Relaxed structures: Ta3Cr5

A uniaxial stress strained Ta3Cr5 along [010]. Positive strain is tensile. Indices refer to the conventional cell of the ordered crystal (Cmmm). On the cubic axes of the simpler crystal in which Ta and Cr aren't told apart, [010] is of the type <110>. The atoms and the rest of the lattice relaxed, so that the only stress is the imposed one.

Ta3Cr5 (Cmmm), relaxed in r2SCAN (VASP):
{"group": "Cmmm", "cell": {"a": 6.051, "b": 8.599, "c": 4.25}, "sites": [["Cr", "2b", 0, 0.5, 0], ["Cr", "4e", 0.25, 0.25, 0], ["Cr", "4h", 0.2415, 0.5, 0.5], ["Ta", "2a", 0, 0, 0], ["Ta", "4j", 0, 0.2521, 0.5]]}

Ta3Cr5 (Cmmm), relaxed in OFR2 (VASP):
{"group": "Cmmm", "cell": {"a": 6.023, "b": 8.554, "c": 4.23}, "sites": [["Cr", "2b", 0, 0.5, 0], ["Cr", "4e", 0.25, 0.25, 0], ["Cr", "4h", 0.2416, 0.5, 0.5], ["Ta", "2a", 0, 0, 0], ["Ta", "4j", 0, 0.2522, 0.5]]}

Ta3Cr5 (Cmmm), -1.5% uniaxial strain along [010], relaxed in r2SCAN (VASP):
{"group": "Cmmm", "cell": {"a": 6.064, "b": 8.469, "c": 4.291}, "sites": [["Cr", "2b", 0, 0.5, 0], ["Cr", "4e", 0.25, 0.25, 0], ["Cr", "4h", 0.2423, 0.5, 0.5], ["Ta", "2a", 0, 0, 0], ["Ta", "4j", 0, 0.2521, 0.5]]}

Ta3Cr5 (Cmmm), -1.5% uniaxial strain along [010], relaxed in PBEsol (VASP):
{"group": "Cmmm", "cell": {"a": 6.032, "b": 8.412, "c": 4.269}, "sites": [["Cr", "2b", 0, 0.5, 0], ["Cr", "4e", 0.25, 0.25, 0], ["Cr", "4h", 0.2434, 0.5, 0.5], ["Ta", "2a", 0, 0, 0], ["Ta", "4j", 0, 0.2525, 0.5]]}

Ta3Cr5 (Cmmm), -1.5% uniaxial strain along [010], relaxed in OFR2 (VASP):
{"group": "Cmmm", "cell": {"a": 6.036, "b": 8.427, "c": 4.269}, "sites": [["Cr", "2b", 0, 0.5, 0], ["Cr", "4e", 0.25, 0.25, 0], ["Cr", "4h", 0.2424, 0.5, 0.5], ["Ta", "2a", 0, 0, 0], ["Ta", "4j", 0, 0.2522, 0.5]]}

Ta3Cr5 (Cmmm), +1.5% uniaxial strain along [010], relaxed in r2SCAN (VASP):
{"group": "Cmmm", "cell": {"a": 6.041, "b": 8.727, "c": 4.211}, "sites": [["Cr", "2b", 0, 0.5, 0], ["Cr", "4e", 0.25, 0.25, 0], ["Cr", "4h", 0.2405, 0.5, 0.5], ["Ta", "2a", 0, 0, 0], ["Ta", "4j", 0, 0.252, 0.5]]}

Ta3Cr5 (Cmmm), +1.5% uniaxial strain along [010], relaxed in PBEsol (VASP):
{"group": "Cmmm", "cell": {"a": 6.005, "b": 8.668, "c": 4.197}, "sites": [["Cr", "2b", 0, 0.5, 0], ["Cr", "4e", 0.25, 0.25, 0], ["Cr", "4h", 0.2419, 0.5, 0.5], ["Ta", "2a", 0, 0, 0], ["Ta", "4j", 0, 0.2525, 0.5]]}

Ta3Cr5 (Cmmm), +1.5% uniaxial strain along [010], relaxed in OFR2 (VASP):
{"group": "Cmmm", "cell": {"a": 6.011, "b": 8.683, "c": 4.194}, "sites": [["Cr", "2b", 0, 0.5, 0], ["Cr", "4e", 0.25, 0.25, 0], ["Cr", "4h", 0.2408, 0.5, 0.5], ["Ta", "2a", 0, 0, 0], ["Ta", "4j", 0, 0.2522, 0.5]]}

Ta3Cr5 (Cmmm), +3% uniaxial strain along [010], relaxed in r2SCAN (VASP):
{"group": "Cmmm", "cell": {"a": 6.031, "b": 8.856, "c": 4.178}, "sites": [["Cr", "2b", 0, 0.5, 0], ["Cr", "4e", 0.25, 0.25, 0], ["Cr", "4h", 0.2396, 0.5, 0.5], ["Ta", "2a", 0, 0, 0], ["Ta", "4j", 0, 0.252, 0.5]]}

Ta3Cr5 (Cmmm), +3% uniaxial strain along [010], relaxed in PBEsol (VASP):
{"group": "Cmmm", "cell": {"a": 5.994, "b": 8.796, "c": 4.163}, "sites": [["Cr", "2b", 0, 0.5, 0], ["Cr", "4e", 0.25, 0.25, 0], ["Cr", "4h", 0.2411, 0.5, 0.5], ["Ta", "2a", 0, 0, 0], ["Ta", "4j", 0, 0.2524, 0.5]]}

Ta3Cr5 (Cmmm), +3% uniaxial strain along [010], relaxed in OFR2 (VASP):
{"group": "Cmmm", "cell": {"a": 6.0, "b": 8.812, "c": 4.161}, "sites": [["Cr", "2b", 0, 0.5, 0], ["Cr", "4e", 0.25, 0.25, 0], ["Cr", "4h", 0.2399, 0.5, 0.5], ["Ta", "2a", 0, 0, 0], ["Ta", "4j", 0, 0.2521, 0.5]]}

Ta3Cr5 (Cmmm), +3% uniaxial strain along [010], other dimensions held, relaxed in r2SCAN (VASP):
{"group": "Cmmm", "cell": {"a": 6.052, "b": 8.856, "c": 4.25}, "sites": [["Cr", "2b", 0, 0.5, 0], ["Cr", "4e", 0.25, 0.25, 0], ["Cr", "4h", 0.2403, 0.5, 0.5], ["Ta", "2a", 0, 0, 0], ["Ta", "4j", 0, 0.2517, 0.5]]}

Ta3Cr5 (Cmmm), +3% uniaxial strain along [010], other dimensions held, relaxed in PBEsol (VASP):
{"group": "Cmmm", "cell": {"a": 6.018, "b": 8.796, "c": 4.231}, "sites": [["Cr", "2b", 0, 0.5, 0], ["Cr", "4e", 0.25, 0.25, 0], ["Cr", "4h", 0.2417, 0.5, 0.5], ["Ta", "2a", 0, 0, 0], ["Ta", "4j", 0, 0.2522, 0.5]]}

Ta3Cr5 (Cmmm), +3% uniaxial strain along [010], other dimensions held, relaxed in OFR2 (VASP):
{"group": "Cmmm", "cell": {"a": 6.022, "b": 8.812, "c": 4.23}, "sites": [["Cr", "2b", 0, 0.5, 0], ["Cr", "4e", 0.25, 0.25, 0], ["Cr", "4h", 0.2406, 0.5, 0.5], ["Ta", "2a", 0, 0, 0], ["Ta", "4j", 0, 0.2519, 0.5]]}
